Relaxed structures from a DFT study of As on S's site in free-standing monolayer 1T-ZrS2

They can include metastable forms and reference structures, such as a clean host or a free molecule. Learned potentials proposed many of the starting structures, and made any amorphous part.

A slab (AsS71Zr36, charge +1), relaxed in HSE06:
108
Lattice="22.0655 0 0 -11.0328 19.1093 0 0 0 19" pbc="T T F"
S 1.838 0.935 7.799
S -0.117 4.265 7.878
S 3.844 4.264 7.914
S 1.853 7.476 7.947
S -0.002 10.652 8.044
S -7.324 16.885 7.967
S 11.037 16.901 8.026
S 5.536 1.103 8.11
S 20.269 1.082 8.123
S 18.255 4.297 8.083
S 5.62 7.447 8.096
S -1.916 7.451 8.056
S -3.712 10.611 8.107
S 7.408 10.616 8.149
S 3.72 10.652 8.065
S 12.881 13.681 8.075
S -5.508 13.77 8.093
S -1.833 13.822 8.105
S 1.862 13.843 8.12
S 5.548 13.829 8.138
S 9.207 13.788 8.134
S -3.652 17.004 8.116
S 9.217 1.111 8.236
S 16.551 1.099 8.228
S 7.421 4.258 8.198
S 16.512 7.403 8.21
S 11.045 10.559 8.188
S 14.701 10.553 8.17
S 0.022 17.023 8.172
S 3.699 17.019 8.183
S 7.373 17.011 8.151
S 12.881 1.095 8.256
S 11.024 4.241 8.309
S 14.702 4.244 8.286
S 9.223 7.395 8.25
S 12.866 7.389 8.279
Zr 1.839 3.195 8.984
Zr 20.061 3.314 9.302
Zr -7.374 19.009 9.302
Zr 0.027 6.406 9.38
Zr 3.662 6.385 9.386
Zr 1.856 9.581 9.439
Zr 12.87 15.887 9.409
Zr -10.958 19.056 9.403
Zr 5.601 3.267 9.468
Zr -1.818 9.574 9.47
Zr 5.515 9.561 9.517
Zr -3.663 12.731 9.534
Zr 0.013 12.756 9.518
Zr 3.697 12.757 9.542
Zr -5.504 15.882 9.518
Zr 18.431 -0.001 9.59
Zr -3.687 6.454 9.619
Zr -5.525 9.579 9.601
Zr 9.208 9.565 9.636
Zr -7.353 12.735 9.552
Zr 7.367 12.734 9.575
Zr 11.049 12.72 9.57
Zr -1.833 15.926 9.557
Zr 1.854 15.928 9.6
Zr 5.545 15.932 9.592
Zr 9.22 15.898 9.563
Zr -3.693 19.092 9.572
Zr 0.001 19.097 9.645
Zr 3.694 19.097 9.641
Zr 12.863 3.188 9.722
Zr 16.5 3.175 9.722
Zr 7.36 6.42 9.672
Zr 11.033 6.373 9.746
Zr 14.712 6.377 9.726
Zr 12.879 9.544 9.662
Zr 9.215 3.167 9.761
S 1.835 5.251 10.672
S -9.105 17.949 10.828
S 3.148 1.994 10.865
S -1.753 5.255 10.862
S 5.418 5.284 10.946
S 0.031 8.464 10.859
S 3.652 8.463 10.877
S -1.815 11.666 10.943
S 1.846 11.651 10.928
S -7.348 14.858 10.93
S -5.602 18.054 10.892
S 9.31 18.089 10.94
S 7.237 2.124 11.03
S 18.537 2.186 10.971
S -3.614 8.522 11.006
S 7.31 8.521 11.048
S -5.488 11.69 10.999
S 5.514 11.672 10.977
S 9.201 11.693 11.03
S 12.888 11.701 11.029
S 0 14.848 10.99
S -3.684 14.859 10.969
S 3.701 14.854 11.008
S 7.394 14.87 11.008
S 11.082 14.868 10.953
S -1.876 18.032 11.026
S 5.58 18.055 11.041
S 11.029 2.09 11.149
S 14.735 2.1 11.137
S 9.152 5.318 11.141
S 16.609 5.326 11.098
S 11.028 8.522 11.116
S 14.741 8.524 11.098
S 1.852 18.031 11.064
As 0.848 1.975 11.201
S 12.883 5.303 11.164

A slab (AsS71Zr36, charge +1), relaxed in HSE06:
108
Lattice="22.0655 0 0 -11.0328 19.1093 0 0 0 19" pbc="T T F"
S 20.114 1.1 7.843
S 18.262 4.335 7.941
S 10.968 16.898 7.919
S 1.949 1.2 7.952
S 12.834 13.72 8.044
S -5.494 13.78 8.035
S -7.319 16.979 7.969
S 5.564 1.119 8.122
S 16.517 1.067 8.085
S 0.07 4.258 8.105
S 14.6 4.282 8.07
S 12.793 7.435 8.137
S -1.815 7.451 8.094
S 16.503 7.458 8.057
S -3.663 10.616 8.086
S 14.672 10.587 8.08
S 9.148 13.618 8.058
S -1.791 13.797 8.126
S -3.628 16.999 8.083
S 9.216 1.085 8.166
S 12.882 1.054 8.167
S 10.979 4.255 8.191
S 1.882 7.413 8.246
S 0.044 10.616 8.175
S 10.97 10.577 8.183
S 1.878 13.803 8.205
S 0.049 16.99 8.165
S 3.722 16.987 8.202
S 7.411 17.041 8.206
S 3.66 4.24 8.268
S 7.321 4.261 8.26
S 5.478 7.396 8.314
S 9.132 7.421 8.263
S 3.697 10.598 8.268
S 7.322 10.582 8.279
S 5.535 13.786 8.251
Zr 0.053 0.038 9.027
Zr 20.146 3.256 9.233
Zr 9.212 15.65 9.285
Zr 16.511 3.231 9.424
Zr -9.174 15.923 9.374
Zr -5.494 15.911 9.442
Zr -7.329 19.072 9.443
Zr 18.383 0.142 9.503
Zr 14.686 6.376 9.516
Zr 18.346 6.41 9.475
Zr -1.846 9.562 9.541
Zr 16.536 9.57 9.501
Zr -7.341 12.743 9.452
Zr -3.665 12.738 9.513
Zr -3.669 19.1 9.545
Zr 11.033 0.003 9.601
Zr 14.703 0.026 9.622
Zr 1.848 3.15 9.608
Zr 9.186 3.176 9.649
Zr 12.855 3.195 9.586
Zr -0.041 6.374 9.577
Zr 11.009 6.358 9.642
Zr 12.874 9.52 9.567
Zr 0.006 12.743 9.611
Zr 11.092 12.655 9.599
Zr -1.818 15.923 9.552
Zr 1.863 15.934 9.628
Zr 5.551 15.951 9.637
Zr 5.512 3.152 9.687
Zr 7.337 6.341 9.739
Zr 1.822 9.547 9.658
Zr 5.491 9.511 9.728
Zr 9.182 9.523 9.709
Zr 3.667 12.747 9.664
Zr 7.301 12.663 9.721
Zr 3.647 6.348 9.766
S -9.258 18.057 10.7
S 18.349 2.268 10.841
S -1.909 5.246 10.865
S 16.536 5.33 10.91
S -3.705 8.489 10.94
S -5.531 11.693 10.923
S -7.381 14.885 10.852
S -3.706 14.867 10.932
S 11.013 14.927 10.854
S -5.551 18.012 10.908
S 3.624 2.012 11.005
S 11.042 2.114 11.045
S 14.736 2.175 10.976
S 12.894 5.317 11.015
S -0.058 8.472 11.028
S 14.721 8.501 10.967
S -1.868 11.676 10.988
S 12.918 11.694 10.984
S -0.004 14.874 11.026
S 7.493 14.912 10.981
S -1.847 18.032 11
S 1.86 18.067 11.048
S 5.618 18.124 11.002
S 9.562 18.969 11.047
As -0.364 1.858 11.112
S 7.35 2.06 11.062
S 1.733 5.212 11.074
S 9.207 5.281 11.112
S 11.067 8.488 11.072
S 1.819 11.685 11.079
S 5.501 11.682 11.146
S 9.234 11.69 11.082
S 3.716 14.896 11.074
S 5.491 5.255 11.156
S 3.631 8.483 11.155
S 7.348 8.482 11.157

A slab (AsS71Zr36, net moment 1 μB), relaxed in HSE06:
108
Lattice="22.0655 0 0 -11.0328 19.1093 0 0 0 19" pbc="T T F"
S 20.124 1.109 7.857
S 1.942 1.193 7.947
S 18.266 4.34 7.947
S 10.971 16.903 7.941
S 9.155 13.637 8.049
S -5.498 13.786 8.044
S -7.322 16.978 7.983
S 5.561 1.116 8.113
S 16.521 1.076 8.075
S 0.059 4.264 8.099
S 14.602 4.291 8.071
S 12.797 7.445 8.129
S -1.818 7.458 8.09
S 16.501 7.468 8.066
S -3.669 10.624 8.094
S 14.676 10.598 8.091
S 12.843 13.732 8.056
S -1.798 13.806 8.128
S -3.632 16.999 8.085
S 9.216 1.088 8.152
S 12.88 1.062 8.158
S 3.66 4.245 8.241
S 7.324 4.265 8.24
S 10.983 4.261 8.181
S 1.875 7.422 8.23
S 9.136 7.427 8.247
S 0.039 10.624 8.167
S 10.976 10.583 8.177
S 1.876 13.809 8.188
S 5.531 13.796 8.235
S 0.044 16.995 8.161
S 3.72 16.993 8.19
S 7.417 17.044 8.209
S 5.48 7.406 8.281
S 3.693 10.606 8.253
S 7.324 10.587 8.258
Zr 0.055 0.04 9.055
Zr 20.146 3.263 9.252
Zr 9.213 15.653 9.308
Zr 16.507 3.241 9.429
Zr -9.173 15.926 9.396
Zr -7.326 19.077 9.449
Zr 18.376 0.149 9.503
Zr 14.68 6.388 9.524
Zr 18.345 6.42 9.482
Zr -5.531 9.577 9.515
Zr -1.845 9.571 9.543
Zr -7.342 12.747 9.475
Zr -3.664 12.744 9.523
Zr -5.493 15.916 9.457
Zr -3.667 19.106 9.541
Zr 11.033 0.009 9.596
Zr 14.7 0.03 9.611
Zr 1.854 3.162 9.586
Zr 9.187 3.186 9.637
Zr 12.853 3.202 9.581
Zr -0.038 6.383 9.573
Zr 11.008 6.368 9.636
Zr 12.87 9.529 9.574
Zr 1.825 9.555 9.647
Zr 0.008 12.749 9.605
Zr 11.091 12.658 9.595
Zr -1.817 15.928 9.554
Zr 1.864 15.938 9.619
Zr 5.551 15.954 9.628
Zr 5.516 3.16 9.663
Zr 3.654 6.36 9.738
Zr 7.339 6.351 9.718
Zr 5.494 9.52 9.712
Zr 9.181 9.531 9.694
Zr 7.301 12.665 9.699
Zr 3.67 12.751 9.653
S -9.249 18.064 10.72
S 18.345 2.272 10.847
S -1.905 5.257 10.872
S 16.536 5.336 10.92
S -3.701 8.495 10.95
S -5.527 11.697 10.94
S -7.378 14.891 10.876
S -3.7 14.873 10.943
S 11.016 14.922 10.871
S -5.546 18.023 10.921
S 3.629 2.03 10.992
S 11.042 2.121 11.038
S 14.733 2.177 10.974
S 12.89 5.32 11.015
S -0.051 8.478 11.024
S 14.72 8.506 10.977
S -1.861 11.682 10.999
S 12.91 11.699 11.004
S 0.001 14.88 11.026
S 7.481 14.909 10.985
S -1.844 18.041 10.999
S 1.863 18.072 11.048
S 5.616 18.129 10.996
As -0.358 1.866 11.127
S 7.348 2.072 11.052
S 1.742 5.217 11.065
S 5.491 5.261 11.134
S 9.204 5.288 11.11
S 3.634 8.486 11.14
S 7.35 8.485 11.141
S 11.06 8.494 11.071
S 1.824 11.688 11.071
S 5.506 11.687 11.143
S 9.229 11.69 11.071
S 3.719 14.9 11.066
S 9.554 18.977 11.063

A slab (AsS71Zr36, charge +2, net moment 1 μB), relaxed in rev-vdW-DF2:
108
Lattice="21.9866 0 0 -10.9933 19.041 0 0 0 19" pbc="T T F"
S 1.847 0.963 7.729
S -0.091 4.25 7.798
S 3.875 4.322 7.853
S 5.557 1.106 8.022
S 20.176 1.075 7.981
S 18.117 4.327 8.001
S 1.874 7.441 7.986
S -7.319 16.774 7.958
S 10.992 16.782 7.994
S -1.928 7.432 8.054
S -0.001 10.596 8.081
S 3.72 10.593 8.139
S -5.515 13.693 8.142
S -1.833 13.746 8.125
S 1.859 13.767 8.146
S -3.639 16.918 8.091
S 7.354 16.901 8.135
S 9.195 1.121 8.205
S 12.825 1.107 8.235
S 16.459 1.103 8.161
S 7.404 4.277 8.214
S 5.59 7.429 8.174
S 16.423 7.402 8.248
S -3.72 10.563 8.158
S 12.811 13.648 8.177
S 5.538 13.747 8.19
S 9.183 13.727 8.229
S 3.681 16.941 8.167
S 0.024 16.952 8.158
S 10.983 4.26 8.33
S 14.618 4.262 8.286
S 9.187 7.4 8.337
S 10.997 10.541 8.317
S 14.62 10.529 8.265
S 7.384 10.57 8.257
S 12.802 7.397 8.357
Zr 1.909 3.226 8.858
Zr 19.936 3.309 9.155
Zr -7.294 18.925 9.196
Zr 11.044 18.909 9.2
Zr 0.003 6.38 9.347
Zr 18.336 0.007 9.499
Zr 5.561 3.229 9.472
Zr 3.67 6.37 9.478
Zr -1.818 9.537 9.522
Zr 1.839 9.537 9.503
Zr -5.459 15.826 9.532
Zr 12.847 15.798 9.516
Zr -3.652 19.022 9.539
Zr -3.693 6.426 9.642
Zr 5.495 9.527 9.644
Zr -3.647 12.681 9.59
Zr 0.013 12.702 9.566
Zr 3.674 12.703 9.611
Zr 9.149 15.839 9.644
Zr -1.816 15.862 9.563
Zr 1.841 15.865 9.616
Zr 5.504 15.877 9.609
Zr 0.004 19.031 9.642
Zr 3.667 19.029 9.625
Zr 12.801 3.178 9.749
Zr 16.416 3.166 9.698
Zr 16.475 9.54 9.695
Zr -7.32 12.676 9.665
Zr 7.328 12.684 9.683
Zr 10.993 12.674 9.728
Zr 9.171 3.16 9.775
Zr 10.989 6.35 9.835
Zr 7.336 6.381 9.755
Zr 14.644 6.355 9.793
Zr 9.167 9.525 9.785
Zr 12.822 9.513 9.804
S 1.78 5.109 10.678
S 3.357 2.052 10.75
S -1.746 5.161 10.819
S -9.13 18.048 10.788
S 18.495 2.178 10.893
S 0.017 8.377 10.908
S -5.601 18.02 10.871
S 9.317 18.117 10.887
S 7.204 2.091 11.036
S 5.386 5.225 11.013
S 3.61 8.404 10.991
S -1.809 11.614 11.015
S 1.825 11.599 11.01
S -3.67 14.825 11.017
S -0.006 14.801 11.034
S -7.319 14.86 11.02
S -1.878 17.972 11.036
S 5.578 18.022 11.029
S 14.692 2.082 11.149
S 16.56 5.277 11.134
S -3.595 8.464 11.078
S 5.475 11.64 11.101
S -5.46 11.659 11.107
S 3.681 14.819 11.062
S 7.348 14.858 11.098
S 11.041 14.878 11.066
S 1.847 17.973 11.081
S 10.983 2.069 11.177
S 9.111 5.269 11.226
S 12.837 5.263 11.245
S 7.27 8.469 11.183
S 14.699 8.479 11.216
S 9.149 11.67 11.187
S 12.851 11.679 11.181
As 1.102 2.017 11.271
S 10.985 8.477 11.261

A slab (AsS71Zr36, charge +1), relaxed in rev-vdW-DF2:
108
Lattice="21.9866 0 0 -10.9933 19.041 0 0 0 19" pbc="T T F"
S 20.049 1.101 7.784
S 1.954 1.196 7.91
S 18.195 4.331 7.917
S 10.946 16.817 7.87
S -7.285 16.917 7.946
S 16.439 1.074 8.032
S -5.477 13.727 8.03
S 12.786 13.661 8.048
S 5.556 1.128 8.108
S 0.071 4.253 8.061
S 14.537 4.283 8.065
S -1.818 7.428 8.08
S 16.441 7.435 8.065
S 14.613 10.546 8.096
S -3.658 10.577 8.084
S 9.119 13.587 8.08
S -1.788 13.749 8.114
S -3.612 16.947 8.069
S 0.044 16.94 8.148
S 7.369 16.962 8.137
S 9.185 1.097 8.164
S 12.827 1.066 8.151
S 10.936 4.257 8.204
S 1.886 7.393 8.232
S 12.74 7.422 8.159
S 0.044 10.579 8.163
S 10.928 10.55 8.212
S 5.522 13.726 8.236
S 1.872 13.752 8.186
S 3.696 16.93 8.166
S 3.657 4.239 8.252
S 7.3 4.261 8.269
S 5.467 7.379 8.323
S 9.101 7.408 8.289
S 3.693 10.561 8.264
S 7.305 10.557 8.3
Zr 0.052 0.024 8.971
Zr 20.074 3.243 9.2
Zr 9.182 15.638 9.303
Zr 18.307 0.121 9.44
Zr 16.459 3.215 9.41
Zr -9.136 15.874 9.375
Zr -5.471 15.857 9.444
Zr -7.301 19.006 9.432
Zr 14.635 6.356 9.544
Zr 18.279 6.389 9.501
Zr -1.839 9.53 9.549
Zr 16.476 9.541 9.531
Zr -7.315 12.706 9.478
Zr -3.652 12.696 9.527
Zr 10.991 0.009 9.612
Zr 14.645 0.03 9.61
Zr 1.835 3.144 9.587
Zr 12.814 3.19 9.604
Zr -0.043 6.356 9.561
Zr 12.828 9.495 9.614
Zr 11.052 12.631 9.642
Zr 0.004 12.701 9.615
Zr -1.813 15.871 9.556
Zr 1.853 15.881 9.621
Zr 5.522 15.897 9.611
Zr -3.657 19.037 9.557
Zr 5.491 3.145 9.701
Zr 9.156 3.171 9.679
Zr 10.971 6.344 9.685
Zr 1.815 9.518 9.668
Zr 3.653 12.707 9.67
Zr 3.634 6.331 9.785
Zr 7.312 6.326 9.778
Zr 5.475 9.489 9.759
Zr 9.151 9.503 9.757
Zr 7.281 12.641 9.759
S -9.228 18.006 10.705
S 18.295 2.238 10.829
S -1.889 5.203 10.877
S 16.483 5.297 10.942
S -7.351 14.846 10.883
S 10.979 14.91 10.891
S -5.536 17.953 10.929
S 3.595 2.004 11.013
S 14.697 2.163 10.994
S -0.059 8.435 11.048
S -3.683 8.456 10.98
S 14.675 8.473 11.022
S -1.857 11.636 11.016
S -5.505 11.657 10.966
S 12.877 11.671 11.042
S -3.692 14.821 10.959
S -0.002 14.826 11.046
S 7.458 14.899 11.007
S -1.839 17.97 11.027
S 5.607 18.067 10.988
S 9.497 18.815 10.988
As -0.359 1.811 11.102
S 7.319 2.053 11.099
S 11.008 2.106 11.084
S 1.715 5.184 11.085
S 12.856 5.296 11.065
S 11.029 8.466 11.138
S 1.811 11.649 11.104
S 9.2 11.67 11.143
S 3.704 14.857 11.086
S 1.861 18.006 11.064
S 5.463 5.236 11.198
S 9.174 5.264 11.17
S 3.611 8.458 11.192
S 7.316 8.461 11.216
S 5.474 11.657 11.188

A slab (AsS71Zr36, net moment 1 μB), relaxed in rev-vdW-DF2:
108
Lattice="21.9866 0 0 -10.9933 19.041 0 0 0 19" pbc="T T F"
S 0 4.249 7.892
S 3.711 4.255 7.943
S 18.276 4.256 7.929
S 1.836 1.002 7.982
S 5.503 1.038 7.991
S 16.485 1.037 7.982
S 20.158 1.007 7.982
S 9.165 1.055 8.003
S 12.821 1.054 7.999
S 7.349 4.246 7.999
S 10.99 4.245 8.008
S 14.633 4.244 7.984
S -1.848 7.418 7.969
S 1.855 7.415 7.982
S 5.504 7.418 8.024
S 9.161 7.428 8.037
S 12.815 7.429 8.026
S 16.477 7.424 8.002
S -3.675 10.584 8.022
S 0.003 10.581 8.01
S 3.679 10.58 8.034
S -5.507 13.746 8.048
S -1.835 13.744 8.026
S 1.839 13.743 8.028
S -7.338 16.903 8.05
S -3.667 16.911 8.022
S 0.002 16.916 8.017
S 3.671 16.91 8.021
S 7.335 10.59 8.064
S 10.989 10.602 8.075
S 14.647 10.593 8.051
S 5.51 13.744 8.054
S 9.172 13.766 8.09
S 12.814 13.764 8.086
S 7.344 16.902 8.051
S 10.996 16.931 8.083
Zr 1.834 3.16 9.311
Zr 20.148 3.167 9.312
Zr 5.49 3.164 9.421
Zr 12.827 3.175 9.45
Zr 16.494 3.17 9.407
Zr -0.003 6.345 9.378
Zr 18.32 6.334 9.428
Zr 0.003 0.036 9.505
Zr 3.678 0.007 9.479
Zr 7.337 0.002 9.456
Zr 10.994 0.001 9.46
Zr 14.652 0.003 9.452
Zr 18.311 0.01 9.469
Zr 9.158 3.174 9.456
Zr 3.665 6.333 9.452
Zr 7.33 6.341 9.473
Zr 10.993 6.345 9.472
Zr 14.655 6.344 9.451
Zr -1.833 9.516 9.453
Zr 1.831 9.515 9.46
Zr 5.497 9.516 9.502
Zr 9.163 9.52 9.518
Zr 12.825 9.521 9.507
Zr 16.489 9.516 9.483
Zr -7.329 12.698 9.518
Zr -3.664 12.692 9.489
Zr 0 12.691 9.475
Zr 3.664 12.692 9.493
Zr 7.33 12.697 9.528
Zr -9.155 15.882 9.544
Zr -5.495 15.869 9.49
Zr -1.83 15.865 9.472
Zr 1.833 15.865 9.473
Zr 5.496 15.871 9.492
Zr 9.159 15.879 9.548
Zr 10.995 12.7 9.554
S -1.809 5.253 10.841
S 3.663 2.139 10.863
S 7.326 2.119 10.897
S 10.996 2.117 10.905
S 14.665 2.124 10.888
S 18.319 2.143 10.855
S 1.793 5.236 10.85
S 5.486 5.273 10.9
S 9.161 5.282 10.922
S 12.832 5.285 10.912
S 16.498 5.279 10.881
S -3.653 8.437 10.905
S -0.003 8.427 10.882
S 3.647 8.436 10.921
S 7.322 8.448 10.949
S 14.666 8.447 10.933
S -5.485 11.625 10.948
S -1.827 11.618 10.924
S 1.826 11.62 10.928
S -3.654 14.807 10.936
S 0.001 14.805 10.926
S 3.656 14.811 10.939
S -5.483 17.995 10.927
S -1.829 17.986 10.915
S 1.834 17.988 10.914
S 5.487 18 10.923
S 10.996 8.45 10.952
S 5.485 11.629 10.959
S 9.154 11.633 10.984
S 12.837 11.63 10.978
S -7.31 14.814 10.971
S 7.313 14.819 10.976
S 10.996 14.824 10.997
S -9.147 18.021 10.954
S 9.152 18.03 10.953
As -0.007 2.217 11.108

A slab (AsS71Zr36, charge -1), relaxed in rev-vdW-DF2:
108
Lattice="21.9866 0 0 -10.9933 19.041 0 0 0 19" pbc="T T F"
S 5.481 1.044 7.925
S 9.156 1.046 7.895
S 12.83 1.046 7.896
S 16.504 1.045 7.927
S 3.633 4.213 7.941
S 7.321 4.222 7.882
S 10.994 4.221 7.871
S 14.665 4.222 7.885
S 18.354 4.213 7.944
S -1.814 7.4 7.926
S 1.812 7.399 7.924
S 5.483 7.404 7.882
S 9.156 7.402 7.856
S 12.831 7.402 7.857
S 16.502 7.404 7.885
S -3.653 10.581 7.896
S -0.001 10.578 7.911
S 3.651 10.581 7.894
S 7.319 10.584 7.871
S 10.993 10.585 7.857
S 14.667 10.584 7.873
S -5.489 13.761 7.896
S -1.83 13.753 7.904
S 1.829 13.754 7.904
S 5.488 13.762 7.896
S 9.156 13.763 7.884
S 12.83 13.762 7.884
S -7.324 16.945 7.926
S -3.666 16.926 7.912
S 0 16.922 7.904
S 3.665 16.926 7.913
S 7.324 16.945 7.927
S 10.993 16.96 7.942
S 1.82 1.063 8.013
S 20.165 1.065 8.015
S -0.001 4.218 8.014
Zr 5.467 3.174 9.348
Zr 9.151 3.172 9.33
Zr 12.832 3.171 9.332
Zr 3.654 6.324 9.35
Zr 7.323 6.343 9.315
Zr 10.993 6.344 9.303
Zr 14.662 6.345 9.319
Zr -5.492 9.515 9.333
Zr 5.492 9.515 9.331
Zr 9.158 9.523 9.304
Zr 12.828 9.524 9.304
Zr -7.332 12.704 9.334
Zr 7.332 12.703 9.332
Zr 10.993 12.702 9.319
Zr 12.808 15.892 9.348
Zr 3.651 0.008 9.422
Zr 7.322 0.005 9.369
Zr 10.993 0.003 9.352
Zr 14.664 0.005 9.371
Zr 18.336 0.009 9.422
Zr 16.515 3.176 9.351
Zr 0.001 6.335 9.421
Zr 18.333 6.324 9.351
Zr -1.835 9.512 9.368
Zr 1.833 9.513 9.366
Zr -3.667 12.693 9.354
Zr -0.001 12.691 9.36
Zr 3.666 12.693 9.353
Zr -5.506 15.87 9.371
Zr -1.836 15.869 9.359
Zr 1.834 15.869 9.36
Zr 5.504 15.871 9.37
Zr 9.176 15.892 9.35
Zr 0 0.049 9.522
Zr -1.796 3.154 9.524
Zr 1.791 3.153 9.517
S 7.347 2.124 10.801
S 10.992 2.124 10.789
S 14.639 2.124 10.803
S 5.514 5.3 10.796
S 9.166 5.298 10.77
S 12.818 5.299 10.771
S 16.472 5.3 10.799
S -3.681 8.475 10.803
S 0 8.495 10.837
S 3.68 8.474 10.801
S 7.339 8.463 10.77
S 10.993 8.463 10.755
S 14.646 8.464 10.772
S -5.503 11.632 10.791
S -1.836 11.644 10.812
S 1.835 11.643 10.811
S 5.502 11.632 10.789
S 9.166 11.627 10.771
S 12.82 11.626 10.772
S -7.327 14.79 10.803
S -3.66 14.803 10.813
S -0.001 14.81 10.812
S 3.659 14.803 10.812
S 7.327 14.79 10.803
S 10.993 14.789 10.799
S -5.47 17.968 10.837
S -1.824 17.983 10.812
S 1.823 17.983 10.812
S 5.468 17.967 10.838
S 3.732 2.105 10.879
S 18.254 2.105 10.881
S -1.857 5.354 10.88
S 1.856 5.353 10.878
S -9.118 17.93 10.879
S 9.117 17.93 10.88
As 0.002 2.115 11.144
